Relaxed surfaces of Cu3SSe2 (P63/mmc)

Miller indices refer to the conventional cell with roughly a = 3.8 Å, c = 17.2 Å. A slab's termination, or an adsorbate's site, needn't be the most stable one. Unless it was free, the lattice is the bulk crystal's, which may come from another functional.

A (10-11) slab (24 Cu, 8 S and 16 Se atoms), relaxed in r2SCAN+rVV10 with the first 30 atoms held:
48
Lattice="3.8726 0 0 1.9363 17.3254 0 0 0 30.0434" pbc="T T F"
Se 3.873 5.87 11.501
S 1.936 11.425 11.457
Cu 1.936 0.412 11.563
Cu 1.936 13.668 11.9
S 1.936 2.654 12.006
Se 3.873 8.209 11.962
Cu 1.936 4.897 12.448
Cu 3.873 2.438 13.102
Se 3.873 14.208 13.146
Se 3.873 16.547 13.607
Cu 1.936 10.992 13.651
Cu 3.873 8.533 14.305
S 3.873 10.776 14.747
Se 1.936 5.221 14.791
Cu 1.936 17.088 14.853
Cu 3.873 13.018 15.19
S 3.873 2.005 15.296
Se 1.936 7.56 15.252
Cu 3.873 4.248 15.738
Cu 1.936 1.789 16.393
Se 1.936 13.559 16.436
Cu 3.873 10.343 16.941
Se 1.936 15.898 16.898
Cu 1.936 7.884 17.595
S 1.936 10.127 18.038
Se 3.873 4.572 18.081
Cu 3.873 16.439 18.144
Se 3.873 6.911 18.543
Cu 1.936 12.369 18.48
S 1.936 1.356 18.586
S 3.873 12.007 8.032
Cu 1.936 10.91 8.353
Se 1.936 8.331 8.518
Cu 3.873 9.537 8.639
Cu 3.873 13.918 9.101
Se 1.936 14.936 9.878
Cu 3.873 11.563 10.296
Se 1.936 17.273 10.273
Cu 1.936 9.16 10.777
Cu 1.936 3.621 19.266
Cu 3.873 1.218 19.748
Se 3.873 12.833 19.771
Se 3.873 15.17 20.166
Cu 1.936 16.188 20.942
Cu 3.873 3.244 21.404
Se 1.936 4.45 21.525
Cu 1.936 1.871 21.69
S 3.873 0.774 22.011

A (0001) slab (6 Cu, 2 S and 4 Se atoms), relaxed in r2SCAN+rVV10 with the first 4 atoms held:
12
Lattice="3.8726 0 0 -1.9363 3.3538 0 0 0 28.8519" pbc="T T F"
Se 0 0 12.511
Cu 0 2.236 13.283
Cu 1.936 1.118 15.569
S 0 2.236 15.569
S 1.936 1.118 7.029
Cu 0 2.236 7.141
Cu 1.936 1.118 9.266
Se 0 0 10.131
Cu 0 2.236 17.826
Se 0 0 18.623
Se 0 0 21.092
Cu 1.936 1.118 21.255

A (11-20) slab (36 Cu, 12 S and 24 Se atoms), relaxed in r2SCAN+rVV10 with the first 24 atoms held:
72
Lattice="6.7076 0 0 0 16.9976 0 0 0 23.8215" pbc="T T F"
Se 0 1.192 10.943
Cu 2.236 1.964 10.943
S 2.236 4.249 10.943
Cu 4.472 4.249 10.943
Cu 2.236 6.535 10.943
Se 0 7.307 10.943
Se 0 9.691 10.943
Cu 4.472 10.462 10.943
Cu 2.236 12.748 10.943
S 4.472 12.748 10.943
Cu 4.472 15.034 10.943
Se 0 15.806 10.943
Se 3.354 1.192 12.879
Cu 5.59 1.964 12.879
Cu 1.118 4.249 12.879
S 5.59 4.249 12.879
Cu 5.59 6.535 12.879
Se 3.354 7.307 12.879
Se 3.354 9.691 12.879
Cu 1.118 10.462 12.879
S 1.118 12.748 12.879
Cu 5.59 12.748 12.879
Cu 1.118 15.034 12.879
Se 3.354 15.806 12.879
S 2.166 4.249 6.738
S 4.542 12.748 6.738
Se 6.619 1.173 6.909
Se 6.619 7.326 6.909
Se 0.089 9.671 6.909
Se 0.089 15.825 6.909
Cu 1.922 2.183 7.5
Cu 1.922 6.315 7.5
Cu 4.785 10.682 7.5
Cu 4.785 14.814 7.5
Cu 3.893 4.249 8.03
Cu 2.814 12.748 8.03
Cu 5.659 1.959 8.91
Cu 1.342 4.249 8.893
Cu 5.659 6.54 8.91
Cu 1.048 10.458 8.91
Cu 5.366 12.748 8.893
Cu 1.048 15.039 8.91
Se 3.389 1.202 8.998
Se 3.389 7.297 8.998
Se 3.318 9.7 8.998
Se 3.318 15.796 8.998
S 5.759 4.249 9.138
S 0.948 12.748 9.138
S 2.406 4.249 14.683
S 4.302 12.748 14.683
Se 0.035 1.202 14.823
Se 0.035 7.297 14.823
Se 6.672 9.7 14.823
Se 6.672 15.796 14.823
Cu 2.305 1.959 14.912
Cu 4.696 4.249 14.928
Cu 2.305 6.54 14.912
Cu 4.402 10.458 14.912
Cu 2.012 12.748 14.928
Cu 4.402 15.039 14.912
Cu 0.539 4.249 15.792
Cu 6.168 12.748 15.792
Cu 5.276 2.183 16.322
Cu 5.276 6.315 16.322
Cu 1.432 10.682 16.322
Cu 1.432 14.814 16.322
Se 3.265 1.173 16.912
Se 3.265 7.326 16.912
Se 3.442 9.671 16.912
Se 3.442 15.825 16.912
S 5.52 4.249 17.084
S 1.188 12.748 17.084

A (11-28) slab (48 Cu, 16 S and 32 Se atoms), relaxed in r2SCAN+rVV10 with the first 36 atoms held:
96
Lattice="6.7076 0 0 0 22.9973 0 0 0 25.4807" pbc="T T F"
Se 3.354 5.858 10.735
Se 3.354 17.357 10.735
Cu 1.118 6.429 11.255
Cu 5.59 17.927 11.255
Cu 2.236 9.422 11.363
S 4.472 9.422 11.363
S 2.236 20.921 11.363
Cu 4.472 20.921 11.363
Cu 5.59 0.918 11.472
Cu 1.118 12.416 11.472
Se 3.354 1.488 11.992
Se 3.354 12.987 11.992
Se 0 4.554 12.166
Se 0 16.053 12.166
Cu 4.472 5.124 12.686
Cu 2.236 16.623 12.686
S 1.118 8.118 12.795
Cu 5.59 8.118 12.795
Cu 1.118 19.617 12.795
S 5.59 19.617 12.795
Cu 4.472 11.112 12.903
Cu 2.236 22.611 12.903
Se 0 0.184 13.423
Se 0 11.682 13.423
Se 3.354 3.25 13.597
Se 3.354 14.748 13.597
Cu 1.118 3.82 14.117
Cu 5.59 15.319 14.117
Cu 2.236 6.814 14.226
S 4.472 6.814 14.226
S 2.236 18.313 14.226
Cu 4.472 18.313 14.226
Cu 1.118 9.808 14.334
Cu 5.59 21.306 14.334
Se 3.354 10.378 14.854
Se 3.354 21.877 14.854
S 5.664 1.901 7.002
S 1.043 13.399 7.002
Se 3.254 7.892 7.449
Se 3.453 19.39 7.449
Se 0.003 5.531 7.682
Se 6.704 17.029 7.682
Cu 2.327 5.809 7.839
Cu 4.381 17.308 7.839
Cu 0.571 0.991 8.08
Cu 6.136 12.489 8.08
Cu 4.829 0.523 8.471
Cu 5.658 3.572 8.452
Cu 1.879 12.021 8.471
Cu 1.05 15.071 8.452
S 2.592 0.411 8.578
S 4.115 11.91 8.578
Cu 1.722 8.76 8.926
Cu 4.986 20.259 8.926
Se 3.384 4.108 9.095
Se 3.323 15.606 9.095
Se 6.549 7.234 9.314
Se 0.159 18.733 9.314
Cu 4.227 7.961 9.581
Cu 2.48 19.46 9.581
Cu 5.475 10.744 9.845
Cu 1.232 22.243 9.845
Cu 2.223 2.17 9.956
S 0.984 10.639 9.981
Cu 4.485 13.669 9.956
S 5.723 22.137 9.981
Se 0.001 2.823 10.509
Se 6.707 14.322 10.509
Se 6.654 1.965 15.053
Se 0.053 13.464 15.053
S 0.85 5.6 15.558
S 5.858 17.099 15.558
Cu 4.415 2.645 15.668
Cu 2.293 14.144 15.668
Cu 5.295 5.505 15.831
Cu 1.413 17.003 15.831
Cu 4.254 8.271 16.017
Cu 2.454 19.77 16.017
Cu 2.814 5.041 16.314
Se 6.601 8.951 16.298
Cu 3.894 16.54 16.314
Se 0.107 20.45 16.298
Se 3.35 0.649 16.486
Se 3.358 12.148 16.486
Cu 1.01 0.629 16.639
Cu 5.697 12.127 16.639
Cu 1.704 7.348 16.717
Cu 5.004 18.847 16.717
S 4.482 4.124 17.31
S 2.226 15.622 17.31
Cu 2.434 10.367 17.733
Cu 4.274 21.866 17.733
Se 0.096 10.619 17.983
Se 6.612 22.118 17.983
Se 3.257 8.261 18.151
Se 3.451 19.76 18.151

A (11-28) slab (48 Cu, 16 S and 32 Se atoms), relaxed in r2SCAN+rVV10 with the first 36 atoms held:
96
Lattice="6.7076 0 0 0 22.9973 0 0 0 25.5893" pbc="T T F"
Se 3.354 0.641 10.735
Se 3.354 12.14 10.735
Cu 1.118 1.212 11.255
Cu 5.59 12.71 11.255
Cu 2.236 4.205 11.363
S 4.472 4.205 11.363
S 2.236 15.704 11.363
Cu 4.472 15.704 11.363
Cu 1.118 7.199 11.472
Cu 5.59 18.698 11.472
Se 3.354 7.769 11.992
Se 3.354 19.268 11.992
Se 0 10.836 12.166
Se 0 22.334 12.166
Cu 2.236 11.406 12.686
Cu 4.472 22.905 12.686
S 1.118 2.901 12.795
Cu 5.59 2.901 12.795
Cu 1.118 14.4 12.795
S 5.59 14.4 12.795
Cu 4.472 5.895 12.903
Cu 2.236 17.393 12.903
Se 0 6.465 13.423
Se 0 17.964 13.423
Se 3.354 9.531 13.597
Se 3.354 21.03 13.597
Cu 5.59 10.102 14.117
Cu 1.118 21.6 14.117
Cu 2.236 1.597 14.226
S 4.472 1.597 14.226
S 2.236 13.096 14.226
Cu 4.472 13.096 14.226
Cu 1.118 4.591 14.334
Cu 5.59 16.089 14.334
Se 3.354 5.161 14.854
Se 3.354 16.66 14.854
S 1.048 8.189 6.999
Se 3.31 2.747 7.424
Se 3.499 14.191 7.458
Se 0.103 0.401 7.604
Se 0.001 11.818 7.682
Cu 2.442 0.659 7.843
Cu 4.384 12.088 7.837
Cu 6.136 7.284 8.076
S 2.239 18.387 8.288
Cu 1.879 6.804 8.465
Cu 1.051 9.857 8.457
S 4.119 6.697 8.577
Cu 1.773 3.604 8.9
Cu 5.041 15.116 8.896
Cu 5.697 21.894 8.941
Se 3.325 10.391 9.093
Se 3.357 21.873 9.103
Se 6.603 2.067 9.292
Se 0.155 13.524 9.312
Cu 3.881 17.413 9.277
Cu 4.263 2.762 9.571
Cu 2.485 14.233 9.577
Cu 5.476 5.526 9.842
Cu 1.407 17.004 9.753
Cu 2.288 19.881 9.921
S 0.986 5.432 9.987
Cu 4.484 8.454 9.954
S 5.86 16.91 10.029
Se 6.705 9.103 10.51
Se 0.047 20.556 10.531
Se 0.003 8.197 15.079
Se 6.66 19.742 15.058
S 0.848 0.391 15.56
Cu 2.223 8.847 15.635
S 5.721 11.869 15.603
Cu 1.232 11.775 15.747
Cu 4.42 20.418 15.668
Cu 5.301 0.297 15.837
Cu 4.222 3.068 16.012
Cu 2.445 14.539 16.018
Se 6.552 3.777 16.277
Se 0.105 15.234 16.297
Cu 2.826 22.885 16.313
Se 3.382 6.91 16.496
Se 3.35 18.425 16.486
Cu 1.011 18.405 16.648
Cu 1.666 2.185 16.693
Cu 4.935 13.697 16.69
S 2.588 10.604 17.012
Cu 5.656 7.444 17.132
Cu 4.828 10.497 17.125
S 4.468 21.911 17.301
Cu 0.572 10.017 17.513
Cu 4.265 16.642 17.746
Cu 2.324 5.212 17.753
Se 6.707 5.483 17.907
Se 6.605 16.9 17.986
Se 3.209 3.11 18.131
Se 3.397 14.554 18.165
S 5.66 9.112 18.59

A (10-18) slab (36 Cu, 12 S and 24 Se atoms), relaxed in r2SCAN+rVV10 with the first 24 atoms held:
72
Lattice="3.8726 0 0 0 31.7614 0 0 0 23.9846" pbc="T T F"
Cu 1.936 26.202 10.66
Cu 0 14.377 10.796
S 0 30.258 10.796
Cu 1.936 2.553 10.932
Se 0 3.91 10.985
Se 0 19.791 10.985
Se 1.936 8.019 11.204
Se 1.936 23.9 11.204
Cu 0 9.377 11.258
S 1.936 13.433 11.394
Cu 1.936 29.314 11.394
Cu 0 17.489 11.53
Cu 0 23.369 12.455
Cu 1.936 11.544 12.591
S 1.936 27.425 12.591
Cu 0 31.481 12.727
Se 1.936 1.077 12.78
Se 1.936 16.958 12.78
Se 0 5.186 12.999
Se 0 21.067 12.999
Cu 1.936 6.544 13.053
S 0 10.6 13.189
Cu 0 26.481 13.189
Cu 1.936 14.656 13.325
S 0 4.035 7.205
Se 1.936 13.574 7.234
Se 1.936 29.123 7.272
Se 0 9.77 7.379
Se 0 25.649 7.372
S 1.936 18.992 7.614
Cu 1.936 3.224 7.706
Cu 1.936 8.607 7.905
Cu 0 14.487 8.162
Cu 1.936 31.162 8.156
Cu 0 19.565 8.306
Cu 0 23.635 8.393
Cu 0 29.237 8.65
Cu 1.936 17.196 8.925
S 1.936 1.407 8.974
Cu 0 5.287 9.005
Se 1.936 6.683 9.194
Se 1.936 22.59 9.156
Cu 1.936 12.454 9.289
Se 0 10.947 9.428
Se 0 26.816 9.376
Cu 0 0.357 9.536
S 0 16.266 9.593
Cu 1.936 20.225 9.679
Cu 1.936 20.633 14.305
Cu 0 8.74 14.448
S 0 24.592 14.392
Se 0 14.042 14.609
Se 0 29.911 14.557
Cu 1.936 28.404 14.695
Se 1.936 2.414 14.791
Se 1.936 18.268 14.829
Cu 0 3.81 14.98
S 1.936 7.689 15.011
Cu 1.936 23.662 15.059
Cu 0 11.621 15.335
Cu 0 17.223 15.591
Cu 0 21.293 15.678
Cu 1.936 9.696 15.829
Cu 0 26.371 15.822
Cu 1.936 0.489 16.079
Cu 1.936 5.873 16.279
S 1.936 21.866 16.371
Se 0 15.209 16.613
Se 0 31.088 16.606
Se 1.936 11.735 16.713
S 0 5.061 16.78
Se 1.936 27.284 16.75

A (11-26) slab (42 Cu, 14 S and 28 Se atoms), relaxed in r2SCAN+rVV10 with the first 36 atoms held:
84
Lattice="6.7076 0 0 0 20.5887 0 0 0 24.349" pbc="T T F"
Cu 1.118 9.134 10.267
Cu 2.236 19.428 10.267
Se 3.354 2.537 10.449
Se 0 12.832 10.449
Cu 2.236 6.154 10.576
S 4.472 6.154 10.576
Cu 1.118 16.449 10.576
S 5.59 16.449 10.576
Se 3.354 9.771 10.703
Se 0 20.065 10.703
Cu 1.118 3.174 10.885
Cu 2.236 13.469 10.885
Cu 4.472 8.041 11.866
Cu 5.59 18.336 11.866
Se 0 1.445 12.048
Se 3.354 11.739 12.048
S 1.118 5.062 12.174
Cu 5.59 5.062 12.174
S 2.236 15.356 12.174
Cu 4.472 15.356 12.174
Se 0 8.678 12.301
Se 3.354 18.973 12.301
Cu 4.472 2.082 12.483
Cu 5.59 12.376 12.483
Cu 1.118 6.949 13.464
Cu 2.236 17.243 13.464
Se 3.354 0.352 13.646
Se 0 10.646 13.646
Cu 2.236 3.969 13.773
S 4.472 3.969 13.773
Cu 1.118 14.263 13.773
S 5.59 14.263 13.773
Se 3.354 7.586 13.9
Se 0 17.88 13.9
Cu 1.118 0.989 14.082
Cu 2.236 11.284 14.082
Se 3.228 4.079 6.954
Se 0.126 14.374 6.954
S 4.467 8.425 7.205
S 5.594 18.72 7.205
Se 6.692 1.752 7.486
Se 3.369 12.047 7.486
Cu 2.298 2.053 7.587
Cu 1.056 12.347 7.587
Cu 1.67 5.221 8.213
Cu 1.684 15.515 8.213
Cu 2.837 7.555 8.298
Cu 0.516 17.85 8.298
Cu 4.38 10.183 8.549
Cu 5.681 20.478 8.549
Se 6.565 3.688 8.844
Cu 5.31 7.234 8.82
Se 3.496 13.982 8.844
Cu 4.751 17.528 8.82
Cu 4.241 4.432 9.044
Cu 5.82 14.727 9.044
Se 3.397 0.571 9.067
S 0.849 7.156 9.081
Se 6.664 10.865 9.067
S 2.505 17.45 9.081
S 0.849 2.968 15.268
Cu 4.241 5.691 15.305
Se 3.397 9.552 15.282
S 2.505 13.262 15.268
Cu 5.82 15.985 15.305
Se 6.664 19.847 15.282
Cu 5.31 2.889 15.529
Se 6.565 6.436 15.505
Cu 4.751 13.183 15.529
Se 3.496 16.73 15.505
Cu 5.681 10.234 15.8
Cu 4.38 20.529 15.8
Cu 2.837 2.568 16.05
Cu 1.67 4.902 16.136
Cu 0.516 12.862 16.05
Cu 1.684 15.197 16.136
Cu 2.298 8.07 16.762
Cu 1.056 18.364 16.762
Se 6.692 8.371 16.863
Se 3.369 18.665 16.863
S 4.467 1.698 17.144
S 5.594 11.992 17.144
Se 3.228 6.044 17.395
Se 0.126 16.338 17.395

A (10-17) slab (36 Cu, 12 S and 24 Se atoms), relaxed in r2SCAN+rVV10 with the first 30 atoms held:
72
Lattice="3.8726 0 0 1.9363 28.9839 0 0 0 25.905" pbc="T T F"
S 1.936 8.382 10.822
Cu 3.873 4.325 10.937
Se 1.936 2.967 10.968
Cu 3.873 26.478 11.034
Se 1.936 27.836 11.004
S 1.936 22.421 11.15
Cu 3.873 18.364 11.265
Cu 3.873 21.515 11.805
Se 1.936 11.986 11.987
Se 3.873 16.1 11.951
Cu 1.936 6.571 12.133
Cu 1.936 9.722 12.673
S 3.873 5.665 12.789
Se 3.873 0.25 12.935
Cu 1.936 1.608 12.904
Cu 1.936 23.761 13.001
Se 3.873 25.119 12.97
S 3.873 19.704 13.116
Cu 1.936 15.647 13.232
Cu 1.936 18.799 13.772
Se 1.936 13.384 13.918
Se 3.873 9.269 13.954
Cu 3.873 3.854 14.1
Cu 3.873 7.006 14.64
S 1.936 2.949 14.755
Se 1.936 22.403 14.937
Se 3.873 26.517 14.901
Cu 1.936 27.876 14.871
Cu 3.873 21.045 14.968
S 1.936 16.988 15.083
Se 3.873 4.301 6.858
S 1.936 27.729 7.229
Cu 1.936 3.216 7.504
Se 3.873 21.076 7.699
Cu 3.873 26.951 7.776
Se 1.936 17.613 8.025
Cu 3.873 23.165 8.455
S 3.873 10.996 8.662
Se 3.873 5.596 8.882
Cu 3.873 0.102 8.954
Se 1.936 1.5 9.056
Cu 1.936 21.272 9.069
Cu 1.936 15.668 9.175
S 3.873 25.216 9.152
Cu 1.936 11.627 9.301
Cu 1.936 6.721 9.421
Cu 1.936 24.199 9.777
Se 1.936 18.911 9.947
Se 3.873 14.667 9.998
Cu 3.873 9.309 10.111
Cu 3.873 12.335 10.658
Cu 3.873 13.034 15.247
Cu 3.873 16.061 15.794
Se 3.873 10.703 15.907
Se 1.936 6.459 15.958
Cu 1.936 1.171 16.128
Cu 1.936 18.649 16.484
Cu 1.936 13.743 16.604
Cu 1.936 9.701 16.73
S 3.873 0.153 16.753
Cu 1.936 4.098 16.836
Se 1.936 23.87 16.85
Se 3.873 19.773 17.023
Cu 3.873 25.268 16.951
S 3.873 14.374 17.243
Cu 3.873 2.205 17.45
Se 1.936 7.757 17.88
Cu 1.936 27.402 18.129
Se 3.873 4.293 18.206
Cu 1.936 22.154 18.401
S 3.873 26.625 18.676
Se 3.873 21.068 19.047

A (11-21) slab (36 Cu, 12 S and 24 Se atoms), relaxed in r2SCAN+rVV10 with the first 28 atoms held:
72
Lattice="6.7076 0 0 3.3538 17.1076 0 0 0 25.4245" pbc="T T F"
Se 6.708 9.19 10.572
Cu 4.472 9.957 10.659
S 4.472 12.228 10.918
Cu 8.943 12.228 10.918
Cu 4.472 14.499 11.176
Se 6.708 15.266 11.264
Se 3.354 0.527 11.534
Cu 5.59 1.294 11.621
Cu 1.118 3.565 11.88
S 5.59 3.565 11.88
Cu 5.59 5.836 12.138
Se 3.354 6.602 12.226
Se 3.354 8.971 12.496
Cu 7.825 9.738 12.583
Cu 5.59 12.009 12.842
S 7.825 12.009 12.842
Cu 7.825 14.28 13.1
Se 3.354 15.047 13.188
Se 6.708 0.308 13.457
Cu 2.236 1.074 13.545
S 2.236 3.345 13.804
Cu 4.472 3.345 13.804
Cu 2.236 5.617 14.062
Se 6.708 6.383 14.15
Se 6.708 8.752 14.419
Cu 4.472 9.519 14.507
S 4.472 11.79 14.765
Cu 8.943 11.79 14.765
S 4.442 12.512 6.826
Se 6.691 15.599 7.342
Se 3.146 0.828 7.507
S 5.568 3.942 7.715
Cu 4.627 14.511 7.659
Cu 5.114 1.818 8.208
Cu 2.781 12.454 8.198
Se 3.302 7.016 8.262
Se 3.589 9.356 8.501
Cu 5.325 5.936 8.659
Cu 5.269 12.216 8.834
Cu 7.283 4.039 9.024
Cu 8.327 10.309 9.221
S 7.526 12.418 9.153
Cu 7.81 14.695 9.212
Se 3.33 15.477 9.328
Se 6.693 0.757 9.57
Cu 2.269 1.491 9.594
Cu 4.714 3.751 9.837
S 2.432 3.731 10.1
Cu 2.275 6.025 10.137
Se 6.734 6.807 10.287
Cu 4.362 14.085 15.136
Se 6.636 14.841 15.092
Se 3.403 0.116 15.383
Cu 5.679 0.866 15.564
S 5.713 3.177 15.628
Cu 1.301 3.144 15.834
Se 3.447 6.172 16.049
Cu 6.266 11.611 15.983
Cu 5.738 5.437 16.15
Se 3.315 8.536 16.369
Cu 8.164 13.716 16.377
Cu 7.851 9.405 16.452
Cu 3.847 3.018 16.728
Cu 5.489 9.175 16.756
S 8.195 11.584 16.94
Cu 1.955 0.944 16.978
Se 3.431 14.642 17.221
Cu 1.985 5.035 17.426
Se 10.003 16.978 17.46
S 2.104 2.903 17.996
Se 6.731 6.048 18.185
Se 6.878 8.39 18.426

A (11-27) slab (42 Cu, 14 S and 28 Se atoms), relaxed in r2SCAN+rVV10 with the first 31 atoms held:
84
Lattice="6.7076 0 0 3.3538 21.7402 0 0 0 24.4616" pbc="T T F"
Cu 1.118 2.144 10.275
Se 3.354 8.736 10.579
Se 6.708 11.807 10.551
S 5.59 15.405 10.944
Cu 7.825 15.405 10.944
Cu 8.943 18.399 10.855
Cu 2.236 12.411 11.032
Se 6.708 0.333 11.308
Se 6.708 19.003 11.336
Cu 4.472 6.926 11.612
S 1.118 3.931 11.701
Cu 5.59 3.931 11.701
Cu 4.472 0.937 11.789
Se 6.708 7.529 12.093
Se 3.354 10.6 12.065
Cu 5.59 17.192 12.369
Cu 5.59 11.203 12.546
S 2.236 14.198 12.457
Cu 4.472 14.198 12.457
Se 3.354 17.795 12.85
Se 6.708 20.866 12.822
Cu 1.118 5.718 13.126
Cu 2.236 2.724 13.214
S 4.472 2.724 13.214
Cu 4.472 21.47 13.303
Se 3.354 6.322 13.607
Se 6.708 9.393 13.579
Cu 8.943 15.985 13.883
S 5.59 12.99 13.971
Cu 7.825 12.99 13.971
Cu 2.236 9.996 14.06
S 4.489 7.619 7.053
Se 6.783 13.639 7.18
Se 3.35 11.256 7.543
Cu 7.75 11.588 7.64
S 5.644 17.888 7.677
Se 6.76 2.132 8.091
Cu 2.848 6.792 8.139
Se 6.6 21.515 8.198
Cu 7.149 4.305 8.407
Cu 4.376 9.332 8.456
Cu 8.344 14.692 8.505
Cu 5.232 6.25 8.594
S 7.514 6.407 8.686
Cu 7.438 17.277 8.664
Se 6.66 9.985 9.005
Se 3.47 13.086 9.035
Cu 5.556 19.546 9.147
Cu 7.934 19.863 9.127
Cu 5.05 3.187 9.216
Cu 5.794 13.8 9.305
Cu 4.82 16.645 9.268
S 2.547 16.484 9.53
Se 3.378 1.531 9.772
Se 3.409 20.215 9.803
Cu 2.108 5.22 10.113
Cu 7.818 8.193 10.092
S 4.322 5.061 10.253
Se 3.302 19.687 14.334
Se 6.701 16.601 14.412
S 0.85 1.614 14.626
Cu 5.297 1.522 14.897
Cu 4.248 4.325 14.88
Cu 7.754 20.376 14.933
Se 6.571 5.058 15.122
Se 3.391 8.178 15.13
Cu 2.828 1.139 15.4
S 2.361 11.811 15.445
Cu 1.681 3.473 15.64
Cu 5.697 8.78 15.65
Cu 4.615 11.739 15.586
Cu 5.793 14.701 15.583
Se 3.441 15.418 15.885
Se 6.792 18.435 15.91
Cu 4.484 18.54 16.007
Cu 8.534 13.839 16.407
S 4.474 0.24 16.453
Cu 2.323 6.575 16.499
Se 6.717 6.88 16.629
Cu 7.12 11.868 16.651
Se 3.234 4.506 16.996
S 5.558 10.443 17.086
Se 3.215 17.206 17.352
Se 6.613 13.953 17.639

A (11-24) slab (36 Cu, 12 S and 24 Se atoms), relaxed in r2SCAN+rVV10 with the first 28 atoms held:
72
Lattice="6.7076 0 0 0 18.6791 0 0 0 24.5785" pbc="T T F"
Cu 4.472 6.309 10.46
Cu 2.236 15.649 10.46
Cu 5.59 1.932 10.594
Cu 1.118 11.272 10.594
Se 3.354 2.635 10.914
Se 3.354 11.974 10.914
Cu 2.236 8.389 11.408
S 4.472 8.389 11.408
S 2.236 17.729 11.408
Cu 4.472 17.729 11.408
Se 3.354 4.804 11.902
Se 3.354 14.144 11.902
Cu 1.118 5.506 12.222
Cu 5.59 14.846 12.222
Cu 2.236 1.13 12.356
Cu 4.472 10.469 12.356
Se 0 1.832 12.676
Se 0 11.171 12.676
S 1.118 7.586 13.17
Cu 5.59 7.586 13.17
Cu 1.118 16.926 13.17
S 5.59 16.926 13.17
Se 0 4.001 13.664
Se 0 13.341 13.664
Cu 4.472 4.703 13.984
Cu 2.236 14.043 13.984
Cu 5.59 0.327 14.118
Cu 1.118 9.666 14.118
Se 3.199 4.3 7.291
Se 3.508 13.639 7.291
S 2.366 0.686 7.64
S 4.342 10.026 7.64
Se 3.548 6.432 8.246
Se 3.16 15.772 8.246
Cu 4.515 2.888 8.58
Cu 2.192 12.227 8.58
Cu 2.141 2.633 8.68
Cu 4.566 11.972 8.68
Cu 4.145 0.282 8.761
Cu 2.562 9.622 8.761
Se 0.004 3.445 9.084
Se 6.703 12.785 9.084
Cu 1.576 7.145 9.183
Cu 5.131 16.485 9.183
Cu 5.179 9.234 9.489
Cu 1.529 18.573 9.489
S 0.747 9.117 9.82
S 5.961 18.457 9.82
Se 0.019 5.607 10.113
Se 6.688 14.946 10.113
Se 3.335 1.029 14.466
Se 3.373 10.369 14.466
S 4.101 6.858 14.758
S 2.607 16.198 14.758
Cu 1.825 6.742 15.089
Cu 4.883 16.081 15.089
Cu 4.93 8.83 15.396
Cu 1.777 18.17 15.396
Se 3.349 3.191 15.494
Se 3.358 12.53 15.494
Cu 5.916 6.354 15.817
Cu 0.791 15.693 15.817
Cu 1.212 4.003 15.899
Cu 5.495 13.342 15.899
Cu 5.546 3.748 15.998
Cu 1.162 13.088 15.998
Se 6.514 0.203 16.332
Se 0.194 9.543 16.332
S 0.988 5.95 16.938
S 5.72 15.289 16.938
Se 0.155 2.336 17.287
Se 6.553 11.676 17.287

A (21-30) slab (54 Cu, 18 S and 36 Se atoms), relaxed in r2SCAN+rVV10 with the first 44 atoms held:
108
Lattice="10.246 0 0 0 16.9976 0 0 0 25.971" pbc="T T F"
Cu 1.464 1.964 10.873
S 1.464 4.249 10.873
Cu 1.464 6.535 10.873
Cu 1.464 12.748 10.873
Cu 3.659 4.249 11.295
Cu 3.659 10.462 11.295
S 3.659 12.748 11.295
Cu 3.659 15.034 11.295
Se 5.855 1.192 11.718
Se 5.855 7.307 11.718
Se 5.855 9.691 11.718
Se 5.855 15.806 11.718
Cu 8.05 1.964 12.14
S 8.05 4.249 12.14
Cu 8.05 6.535 12.14
Cu 8.05 12.748 12.14
Cu 0 4.249 12.563
Cu 0 10.462 12.563
S 0 12.748 12.563
Cu 0 15.034 12.563
Se 2.196 1.192 12.986
Se 2.196 7.307 12.986
Se 2.196 9.691 12.986
Se 2.196 15.806 12.986
Cu 4.391 1.964 13.408
S 4.391 4.249 13.408
Cu 4.391 6.535 13.408
Cu 4.391 12.748 13.408
Cu 6.587 4.249 13.831
Cu 6.587 10.462 13.831
S 6.587 12.748 13.831
Cu 6.587 15.034 13.831
Se 8.782 1.192 14.253
Se 8.782 7.307 14.253
Se 8.782 9.691 14.253
Se 8.782 15.806 14.253
Cu 0.732 1.964 14.676
S 0.732 4.249 14.676
Cu 0.732 6.535 14.676
Cu 0.732 12.748 14.676
Cu 2.927 4.249 15.098
Cu 2.927 10.462 15.098
S 2.927 12.748 15.098
Cu 2.927 15.034 15.098
S 4.455 12.748 7.27
Se 6.427 1.219 7.827
Se 6.427 7.28 7.827
Se 6.68 9.609 7.757
Se 6.68 15.887 7.757
S 8.554 4.249 7.949
Cu 4.649 10.684 8.014
Cu 4.649 14.813 8.014
S 0.48 12.748 8.191
Cu 2.633 12.748 8.478
Cu 8.338 2.198 8.743
Cu 8.338 6.301 8.743
Se 2.85 1.266 9.084
Se 2.85 7.232 9.084
Se 2.923 9.607 9.173
Cu 0.885 10.797 9.211
Cu 0.885 14.699 9.211
Se 2.923 15.889 9.173
Cu 10.041 4.249 9.489
Cu 4.984 12.748 9.506
Cu 5.032 1.991 9.589
Cu 5.032 6.507 9.589
S 5.17 4.249 9.72
Cu 7.187 10.451 9.891
Cu 9.38 12.748 9.931
Cu 7.187 15.046 9.891
Cu 7.392 4.249 9.992
S 7.174 12.748 10.111
Se 9.519 1.171 10.432
Se 9.519 7.328 10.432
Se 9.433 9.743 10.435
Se 9.433 15.754 10.435
Se 5.205 1.244 15.536
Se 5.205 7.255 15.536
Se 5.118 9.67 15.539
Se 5.118 15.827 15.539
S 7.463 4.249 15.86
Cu 5.257 4.249 16.04
Cu 7.245 12.748 15.979
Cu 7.45 1.952 16.08
Cu 7.45 6.547 16.08
S 9.468 12.748 16.251
Cu 9.605 10.49 16.382
Cu 9.605 15.006 16.382
Cu 9.653 4.249 16.465
Cu 4.596 12.748 16.482
Se 1.468 1.109 16.798
Cu 3.507 2.299 16.76
Cu 3.507 6.2 16.76
Se 1.468 7.39 16.798
Se 1.541 9.765 16.887
Se 1.541 15.731 16.887
Cu 6.299 10.697 17.228
Cu 6.299 14.799 17.228
Cu 1.758 4.249 17.493
S 3.911 4.249 17.78
Cu 9.988 2.185 17.957
Cu 9.988 6.314 17.957
S 6.083 12.748 18.022
Se 8.21 9.717 18.144
Se 8.21 15.779 18.144
Se 7.957 1.111 18.214
Se 7.957 7.388 18.214
S 10.182 4.249 18.701
